Relaxed surfaces of K2LiGdH6 (Fm-3m)

Miller indices refer to the conventional cell with roughly a = 8.4 Å. A slab's termination, or an adsorbate's site, needn't be the most stable one. Unless it was free, the lattice is the bulk crystal's, which may come from another functional.

A (110) slab (4 Gd, 24 H, 8 K and 4 Li atoms), relaxed in r2SCAN+rVV10:
40
Lattice="6.0426 0 0 0 8.5455 0 0 0 27.7192" pbc="T T F"
H 1.792 0 8.063
H 4.25 0 8.063
Gd 0 0 9.106
K 3.021 1.916 9.377
H 0 2.271 9.36
H 0 6.274 9.36
K 3.021 6.63 9.377
Li 0 4.273 9.752
H 1.557 4.273 10.701
H 4.485 4.273 10.701
H 1.408 0 10.891
H 4.635 0 10.891
K 0 1.992 12.321
Gd 3.021 4.273 12.321
K 0 6.554 12.321
Li 3.021 0 12.394
H 3.021 2.084 12.362
H 3.021 6.461 12.362
H 1.451 4.273 13.826
H 4.592 4.273 13.826
H 1.571 0 13.894
H 4.472 0 13.894
Li 0 4.273 15.322
Gd 0 0 15.398
H 0 2.189 15.356
K 3.021 2.281 15.4
K 3.021 6.264 15.4
H 0 6.356 15.356
H 1.614 4.273 16.83
H 4.429 4.273 16.83
H 1.463 0 17.02
H 4.58 0 17.02
Li 3.021 0 17.966
K 0 2.357 18.343
K 0 6.189 18.343
H 3.021 2.002 18.358
H 3.021 6.544 18.358
Gd 3.021 4.273 18.615
H 1.229 4.273 19.658
H 4.814 4.273 19.658

A (110) slab (4 Gd, 24 H, 8 K and 4 Li atoms, net moment 1.4 μB), relaxed in r2SCAN+rVV10 with the first 20 atoms held:
40
Lattice="6.0426 0 0 0 8.5455 0 0 0 26.1716" pbc="T T F"
H 1.474 4.273 10.801
H 4.569 4.273 10.801
H 1.548 0 10.875
H 4.495 0 10.875
Li 3.021 0 12.349
K 0 2.136 12.349
H 3.021 2.084 12.349
Gd 3.021 4.273 12.349
K 0 6.409 12.349
H 3.021 6.461 12.349
H 1.548 0 13.823
H 4.495 0 13.823
H 1.474 4.273 13.897
H 4.569 4.273 13.897
Gd 0 0 15.37
K 3.021 2.136 15.37
H 0 2.189 15.37
Li 0 4.273 15.37
H 0 6.357 15.37
K 3.021 6.409 15.37
H 0.371 4.273 6.236
H 5.672 4.273 6.236
H 1.761 0 8.062
H 4.281 0 8.062
Gd 0 0 9.168
K 3.021 1.895 9.383
H 0 2.27 9.409
H 0 6.276 9.409
K 3.021 6.65 9.383
Li 0 4.273 9.756
H 1.482 0 17.015
H 4.561 0 17.015
H 1.632 4.273 17.063
H 4.411 4.273 17.063
Li 3.021 0 18.024
K 0 2.184 18.17
K 0 6.361 18.17
H 3.021 2.014 18.513
H 3.021 6.532 18.513
Gd 3.021 4.273 18.726

A (100) slab (4 Gd, 24 H, 8 K and 4 Li atoms), relaxed in r2SCAN+rVV10:
40
Lattice="6.0426 0 0 0 6.0426 0 0 0 32.7557" pbc="T T F"
H 0 0 7.616
K 0 3.021 8.018
Gd 0 0 9.807
H 1.482 1.635 9.99
H 4.56 1.635 9.99
H 1.482 4.408 9.99
H 4.56 4.408 9.99
Li 3.021 3.021 10.271
H 0 0 12.027
K 3.021 0 12.056
K 0 3.021 12.081
H 3.021 3.021 12.096
Li 0 0 14.206
H 1.476 1.472 14.238
H 4.566 1.472 14.238
H 1.476 4.571 14.238
H 4.566 4.571 14.238
Gd 3.021 3.021 14.268
H 0 0 16.306
K 3.021 0 16.374
K 0 3.021 16.382
H 3.021 3.021 16.45
Gd 0 0 18.488
H 1.545 1.549 18.518
H 4.498 1.549 18.518
H 1.545 4.493 18.518
H 4.498 4.493 18.518
Li 3.021 3.021 18.551
H 0 0 20.66
K 3.021 0 20.675
K 0 3.021 20.699
H 3.021 3.021 20.728
Li 0 0 22.485
H 1.539 1.387 22.766
H 4.504 1.387 22.766
H 1.539 4.656 22.766
H 4.504 4.656 22.766
Gd 3.021 3.021 22.948
K 3.021 0 24.738
H 3.021 3.021 25.139

A (111) slab (6 Gd, 36 H, 12 K and 6 Li atoms), relaxed in r2SCAN+rVV10 with the first 22 atoms held:
60
Lattice="6.0426 0 0 0 10.4661 0 0 0 30.3613" pbc="T T F"
Li 0 0 12.714
Li 3.021 5.233 12.714
H 0 1.702 13.917
K 3.021 1.744 13.947
H 1.548 4.382 13.917
H 4.495 4.382 13.917
H 3.021 6.935 13.917
K 0 6.977 13.947
H 1.474 9.615 13.917
H 4.569 9.615 13.917
Gd 0 3.489 15.181
Gd 3.021 8.722 15.181
K 0 0 16.414
H 3.021 0.043 16.444
H 1.548 2.595 16.444
H 4.495 2.595 16.444
K 3.021 5.233 16.414
H 0 5.276 16.444
H 1.474 7.828 16.444
H 4.569 7.828 16.444
Li 3.021 1.744 17.648
Li 0 6.977 17.648
Li 0 3.91 8.412
H 0 5.652 8.478
K 3.021 5.838 8.801
H 3.021 0.23 9.049
H 1.484 3.211 8.97
H 4.558 3.211 8.97
K 0 10.304 9.154
H 1.561 8 9.264
H 4.482 8 9.264
Gd 3.021 2.083 10.079
Gd 0 6.956 10.271
H 1.476 1.039 11.289
H 4.566 1.039 11.289
K 3.021 9.022 11.3
H 1.519 5.847 11.426
H 4.524 5.847 11.426
H 0 8.763 11.519
K 0 3.436 11.714
H 3.021 3.342 11.813
H 0 8.869 18.547
K 3.021 8.774 18.648
H 3.021 3.449 18.841
H 1.502 6.364 18.935
H 4.541 6.364 18.935
H 1.544 0.707 19.072
H 4.498 0.707 19.072
K 0 3.19 19.061
Gd 3.021 5.255 20.09
Gd 0 10.128 20.283
H 1.46 4.212 21.098
H 4.583 4.212 21.098
K 3.021 1.909 21.209
H 0 1.516 21.313
H 1.537 9 21.39
H 4.506 9 21.39
K 0 6.374 21.56
H 3.021 6.56 21.881
Li 3.021 8.301 21.948

A (311) slab (8 Gd, 48 H, 16 K and 8 Li atoms), relaxed in r2SCAN+rVV10 with the first 38 atoms held:
80
Lattice="10.4661 0 0 -3.4887 11.5707 0 0 0 27.2493" pbc="T T F"
H 0.851 1.796 11.676
H 6.084 1.834 11.74
K 5.233 4.733 11.692
H -0.043 4.759 11.676
H -0.894 7.581 11.676
H 4.34 7.62 11.74
H -1.787 10.545 11.676
K 3.489 10.519 11.692
Gd 1.744 3.682 12.336
Gd 0 9.467 12.336
H 7.871 5.529 12.933
H 6.127 11.314 12.933
H 3.531 2.604 12.996
K 8.722 2.63 12.98
H 2.638 5.567 12.996
H 1.787 8.389 12.996
K 6.977 8.415 12.98
H 0.894 11.353 12.996
Li 5.233 1.578 13.625
Li 3.489 7.363 13.625
K 1.744 0.526 14.269
H 6.935 0.552 14.253
H 0.851 3.412 14.316
H 6.084 3.374 14.253
K 0 6.311 14.269
H 5.19 6.337 14.253
H -0.894 9.198 14.316
H 4.34 9.159 14.253
Gd 6.977 5.259 14.913
Gd 5.233 11.045 14.913
H 4.382 1.321 15.51
H 2.638 7.107 15.51
H 9.615 1.36 15.573
K 3.489 4.208 15.557
H 8.764 4.182 15.573
H 7.871 7.145 15.573
K 1.744 9.993 15.557
H 7.02 9.967 15.573
H 8.292 2.497 7.994
H 6.548 8.282 7.994
K -0.157 3.108 9.27
K -1.902 8.894 9.27
H 5.918 0.257 9.643
Gd 6.957 2.095 9.626
H 5.076 3.056 9.642
H 4.174 6.042 9.643
Gd 5.213 7.881 9.626
H 3.332 8.841 9.642
H 2.097 3.792 10.268
H 0.353 9.578 10.268
K 3.641 1.097 10.455
K 1.897 6.882 10.455
H 8.716 1.109 10.705
H 7.881 3.888 10.704
H 6.972 6.894 10.705
H 6.137 9.674 10.704
Li 8.444 5.699 11.233
Li 6.699 11.485 11.233
Li 0.219 3.23 15.914
Li -1.526 9.015 15.914
K 6.9 2.08 16.497
K 5.156 7.866 16.497
H 1.833 2.094 16.733
H 0.929 5.058 16.733
H 0.089 7.879 16.733
H -0.815 10.844 16.733
H 6.463 5.105 17.142
H 4.719 10.89 17.142
Gd 3.57 1.078 17.646
Gd 1.826 6.863 17.646
K 0.256 0.085 17.841
K -1.489 5.87 17.841
H 5.554 0.121 17.921
H 4.697 2.971 17.919
H 3.81 5.906 17.921
H 2.953 8.756 17.919
Li 5.033 4.673 18.157
Li 3.288 10.458 18.157
H 2.234 0.676 19.262
H 0.49 6.461 19.262
